Relaxed structures from a DFT study of these cases:
- the reaction La(HCOO)* + HCOOH(g) → La(HCOO)2* + H* (on O) at a top La atom (originally bonded to 6 O) on bare hexagonal La2O3(0001)
- a top La atom (originally bonded to 6 O) carrying 1 HCOO (the surface has 1 H on its O atoms) on bare hexagonal La2O3(0001)
- a top La atom (originally bonded to 6 O) carrying 2 HCOO (the surface has 2 H on its O atoms) on bare hexagonal La2O3(0001)

They can include metastable forms and reference structures, such as a clean host or a free molecule. Learned potentials proposed many of the starting structures, and made any amorphous part.

A slab (C2H4La36O58), relaxed in r2SCAN+rVV10 with the first 45 atoms held:
100
Lattice="11.7859 0 0 -5.893 10.2069 0 0 0 30" pbc="T T F"
O 1.963 1.134 6
O 5.891 1.134 6
O 9.82 1.134 6
O -0.001 4.536 6
O 3.927 4.536 6
O 7.856 4.536 6
O -1.966 7.938 6
O 1.963 7.938 6
O 5.891 7.938 6
La -0.001 2.267 6.603
La 3.928 2.267 6.603
La 7.856 2.267 6.603
La -1.965 5.67 6.603
La 1.963 5.67 6.603
La 5.892 5.67 6.603
La -3.93 9.072 6.603
La -0.001 9.072 6.603
La 3.928 9.072 6.603
O 3.926 0 8.106
O 7.855 0 8.106
O 11.784 0 8.106
O 1.962 3.402 8.106
O 5.891 3.402 8.106
O 9.819 3.402 8.106
O -0.002 6.805 8.106
O 3.926 6.805 8.106
O 7.855 6.805 8.106
La 1.96 1.131 9.585
La 5.888 1.131 9.585
La 9.817 1.131 9.585
La -0.005 4.533 9.585
La 3.924 4.533 9.585
La 7.853 4.533 9.585
La -1.969 7.936 9.585
La 1.96 7.936 9.585
La 5.888 7.936 9.585
O -0.004 2.265 10.241
O 3.924 2.265 10.241
O 7.853 2.265 10.241
O -1.968 5.668 10.241
O 1.96 5.668 10.241
O 5.889 5.668 10.241
O -3.933 9.07 10.241
O -0.004 9.07 10.241
O 3.924 9.07 10.241
O 1.971 1.073 11.973
O 5.889 1.119 11.996
O 9.779 1.138 12.045
O 5.917 7.945 12.006
O -1.978 7.968 11.963
O 7.838 4.518 12.112
O 0.026 4.561 12.105
O 3.927 4.557 12.135
O 1.954 7.928 12.052
La 7.815 2.237 12.648
La 0.026 2.235 12.696
La 3.902 2.238 12.678
La -1.968 5.73 12.667
La 1.974 5.699 12.742
La -3.925 9.048 12.688
La -0.017 9.062 12.694
La 3.943 9.055 12.695
La 5.89 5.732 12.758
O -3.768 6.853 14.091
O 4.078 7.061 14.135
O -0.052 0.133 14.239
O 1.926 2.953 14.198
O 5.82 3.201 14.197
O -0.272 7.005 14.213
O 3.987 0.012 14.263
O -1.85 3.347 14.297
O 1.873 10.156 14.269
O 1.964 5.575 15.237
La 9.736 1.085 15.627
La 7.913 4.462 15.567
La 2.037 1.087 15.698
La 5.873 1.213 15.673
La 3.966 4.471 15.687
La -0.086 4.6 15.673
La -2.036 7.857 15.698
La 2.056 7.854 15.753
La 5.809 7.924 15.85
O 5.975 5.576 15.902
O -3.945 9.037 16.241
O 7.847 2.259 16.299
O -2.047 5.625 16.311
O 3.842 9.149 16.327
O 3.942 2.27 16.422
O -0.048 2.206 16.684
O -0.029 9.17 16.672
O 3.612 6.38 17.427
H 0.056 2.463 17.609
O 0.605 6.714 17.603
H 0.048 8.786 17.555
O 0.807 4.543 18.064
O 5.398 7.402 18.313
C 0.898 5.752 18.371
C 4.354 6.745 18.404
H 1.247 6.001 19.389
H 4.017 6.433 19.411

A slab (C2H4La36O58), relaxed in r2SCAN+rVV10 with the first 45 atoms held:
100
Lattice="11.7859 0 0 -5.893 10.2069 0 0 0 30" pbc="T T F"
O 1.963 1.134 6
O 5.891 1.134 6
O 9.82 1.134 6
O -0.001 4.536 6
O 3.927 4.536 6
O 7.856 4.536 6
O -1.966 7.938 6
O 1.963 7.938 6
O 5.891 7.938 6
La -0.001 2.267 6.603
La 3.928 2.267 6.603
La 7.856 2.267 6.603
La -1.965 5.67 6.603
La 1.963 5.67 6.603
La 5.892 5.67 6.603
La -3.93 9.072 6.603
La -0.001 9.072 6.603
La 3.928 9.072 6.603
O 3.926 0 8.106
O 7.855 0 8.106
O 11.784 0 8.106
O 1.962 3.402 8.106
O 5.891 3.402 8.106
O 9.819 3.402 8.106
O -0.002 6.805 8.106
O 3.926 6.805 8.106
O 7.855 6.805 8.106
La 1.96 1.131 9.585
La 5.888 1.131 9.585
La 9.817 1.131 9.585
La -0.005 4.533 9.585
La 3.924 4.533 9.585
La 7.853 4.533 9.585
La -1.969 7.936 9.585
La 1.96 7.936 9.585
La 5.888 7.936 9.585
O -0.004 2.265 10.241
O 3.924 2.265 10.241
O 7.853 2.265 10.241
O -1.968 5.668 10.241
O 1.96 5.668 10.241
O 5.889 5.668 10.241
O -3.933 9.07 10.241
O -0.004 9.07 10.241
O 3.924 9.07 10.241
O 1.934 1.114 11.945
O 5.903 1.057 12.033
O 9.859 1.178 11.983
O 5.896 7.916 12.009
O -1.953 7.962 11.985
O 0.008 4.525 12.055
O 1.925 7.929 12.087
O 7.812 4.549 12.171
O 3.923 4.591 12.201
La 3.905 2.205 12.688
La 7.852 2.199 12.67
La 0.038 2.258 12.669
La -1.949 5.72 12.676
La 5.886 5.731 12.726
La -3.919 9.08 12.686
La 3.922 9.113 12.691
La 1.901 5.69 12.761
La -0.024 9.032 12.758
O -0.253 6.769 14.073
O 3.706 0.046 14.219
O 8.166 0.141 14.183
O 2.02 3.011 14.163
O 5.832 3.086 14.209
O -3.859 7.091 14.235
O -1.92 3.337 14.251
O 4.006 7.291 14.305
O 5.922 10.134 14.342
O 1.97 5.559 15.302
La 7.91 4.441 15.523
La 3.953 4.407 15.622
La 1.972 1.2 15.72
La 5.91 1.203 15.726
La 9.837 1.24 15.683
La -0.089 4.549 15.727
O 5.937 5.568 15.697
La -1.87 7.866 15.714
La 5.889 7.876 15.673
O 0.124 9.115 15.746
La 2.035 7.811 15.786
O -2.075 5.589 16.227
O 0.008 2.329 16.386
O 7.877 2.296 16.381
O 3.933 2.276 16.469
O -3.896 9.063 16.75
O 3.867 9.228 16.771
O 0.367 6.627 17.431
O 3.717 6.282 17.476
H -3.858 8.91 17.703
H 4.149 9.019 17.669
O 5.523 7.395 18.198
O -1.348 7.826 18.23
C 4.6 6.567 18.342
C -0.359 7.094 18.375
H 4.538 6.031 19.309
H -0.062 6.81 19.402

A slab (C2H4La36O58), relaxed in r2SCAN+rVV10 with the first 45 atoms held:
100
Lattice="11.7859 0 0 -5.893 10.2069 0 0 0 30" pbc="T T F"
O 1.963 1.134 6
O 5.891 1.134 6
O 9.82 1.134 6
O -0.001 4.536 6
O 3.927 4.536 6
O 7.856 4.536 6
O -1.966 7.938 6
O 1.963 7.938 6
O 5.891 7.938 6
La -0.001 2.267 6.603
La 3.928 2.267 6.603
La 7.856 2.267 6.603
La -1.965 5.67 6.603
La 1.963 5.67 6.603
La 5.892 5.67 6.603
La -3.93 9.072 6.603
La -0.001 9.072 6.603
La 3.928 9.072 6.603
O 3.926 0 8.106
O 7.855 0 8.106
O 11.784 0 8.106
O 1.962 3.402 8.106
O 5.891 3.402 8.106
O 9.819 3.402 8.106
O -0.002 6.805 8.106
O 3.926 6.805 8.106
O 7.855 6.805 8.106
La 1.96 1.131 9.585
La 5.888 1.131 9.585
La 9.817 1.131 9.585
La -0.005 4.533 9.585
La 3.924 4.533 9.585
La 7.853 4.533 9.585
La -1.969 7.936 9.585
La 1.96 7.936 9.585
La 5.888 7.936 9.585
O -0.004 2.265 10.241
O 3.924 2.265 10.241
O 7.853 2.265 10.241
O -1.968 5.668 10.241
O 1.96 5.668 10.241
O 5.889 5.668 10.241
O -3.933 9.07 10.241
O -0.004 9.07 10.241
O 3.924 9.07 10.241
O 9.823 1.136 11.95
O 1.945 1.14 11.974
O -0.03 4.526 12.01
O 1.957 7.948 12.033
O 5.868 7.953 11.979
O 5.886 1.102 12.12
O 3.94 4.523 12.104
O 7.89 4.552 12.131
O -1.957 7.915 12.136
La 3.888 2.23 12.707
La 7.891 2.236 12.682
La -0.012 2.257 12.681
La 1.942 5.667 12.671
La 5.902 5.719 12.673
La 0.016 9.033 12.745
La -3.956 9.085 12.69
La 3.923 9.093 12.684
La -1.918 5.667 12.771
O 0.23 6.552 14.11
O 3.54 0.131 14.217
O 8.216 0.113 14.234
O 9.92 3.119 14.226
O 5.926 3.411 14.237
O 7.577 6.998 14.171
O 11.696 0.059 14.333
O 1.833 3.297 14.257
O 3.931 7.003 14.279
O -0.043 9.085 15.169
La 7.733 4.505 15.604
O -2.097 5.702 15.625
La 9.736 1.192 15.684
La 3.957 4.529 15.656
La 0.028 4.66 15.685
La 1.875 7.866 15.72
La 5.93 7.912 15.704
La 2.026 1.11 15.757
La 5.9 1.158 15.781
La -2.026 8.034 15.764
O 3.943 2.319 16.3
O 2.075 5.644 16.262
O 7.835 2.331 16.357
O 5.881 5.669 16.354
O -3.972 9.063 16.435
O -0.017 2.299 16.775
O 3.931 9.045 16.759
O -0.19 7.006 17.362
H -0.044 2.559 17.704
H 3.636 9.149 17.671
O 1.227 9.679 17.657
O -0.997 9.892 17.729
O -0.322 4.95 18.223
C 0.105 9.539 18.222
C -0.269 6.185 18.335
H 0.096 9.099 19.236
H -0.292 6.622 19.351

A slab (C2H4La36O58), relaxed in r2SCAN+rVV10 with the first 45 atoms held:
100
Lattice="11.7859 0 0 -5.893 10.2069 0 0 0 30" pbc="T T F"
O 1.963 1.134 6
O 5.891 1.134 6
O 9.82 1.134 6
O -0.001 4.536 6
O 3.927 4.536 6
O 7.856 4.536 6
O -1.966 7.938 6
O 1.963 7.938 6
O 5.891 7.938 6
La -0.001 2.267 6.603
La 3.928 2.267 6.603
La 7.856 2.267 6.603
La -1.965 5.67 6.603
La 1.963 5.67 6.603
La 5.892 5.67 6.603
La -3.93 9.072 6.603
La -0.001 9.072 6.603
La 3.928 9.072 6.603
O 3.926 0 8.106
O 7.855 0 8.106
O 11.784 0 8.106
O 1.962 3.402 8.106
O 5.891 3.402 8.106
O 9.819 3.402 8.106
O -0.002 6.805 8.106
O 3.926 6.805 8.106
O 7.855 6.805 8.106
La 1.96 1.131 9.585
La 5.888 1.131 9.585
La 9.817 1.131 9.585
La -0.005 4.533 9.585
La 3.924 4.533 9.585
La 7.853 4.533 9.585
La -1.969 7.936 9.585
La 1.96 7.936 9.585
La 5.888 7.936 9.585
O -0.004 2.265 10.241
O 3.924 2.265 10.241
O 7.853 2.265 10.241
O -1.968 5.668 10.241
O 1.96 5.668 10.241
O 5.889 5.668 10.241
O -3.933 9.07 10.241
O -0.004 9.07 10.241
O 3.924 9.07 10.241
O 1.939 1.127 11.94
O 9.844 1.171 11.979
O 0.006 4.515 12.017
O -1.978 7.943 12.015
O 5.922 7.926 11.985
O 5.925 1.093 12.139
O 7.807 4.525 12.096
O 3.902 4.589 12.126
O 1.945 7.91 12.184
La 3.885 2.236 12.701
La 7.898 2.236 12.711
La 0.029 2.264 12.676
La -1.965 5.665 12.67
La 5.873 5.708 12.66
La -0.051 9.021 12.748
La -3.921 9.105 12.688
La 3.973 9.108 12.698
La 1.892 5.635 12.781
O 1.975 3.116 14.097
O -0.319 6.584 14.12
O 3.597 0.121 14.206
O -1.931 3.383 14.228
O 8.387 0.092 14.295
O 5.817 3.43 14.254
O -3.929 7.01 14.331
O 4.189 7.175 14.318
O -5.814 10.141 14.323
O 0.096 9.093 15.192
O 2.052 5.654 15.431
La 4.05 4.507 15.635
La 1.983 1.252 15.703
La -0.078 4.623 15.706
La 7.828 4.554 15.65
La 5.978 7.909 15.686
La 2.077 7.997 15.671
La 5.873 1.166 15.807
La 9.831 1.286 15.767
La -1.828 7.863 15.757
O 7.834 2.352 16.296
O -2.079 5.643 16.329
O 5.915 5.692 16.341
O 0.029 2.389 16.368
O 3.94 2.352 16.397
O -3.891 9.082 16.778
O 4.057 9.158 16.79
O 0.296 6.849 17.375
H 3.829 8.995 17.714
H -3.543 9.207 17.669
O -1.213 9.619 17.687
O 0.991 9.965 17.781
O 2.382 7.12 18.113
C 1.205 6.743 18.262
C -0.088 9.548 18.264
H 0.915 6.277 19.223
H -0.064 9.096 19.274
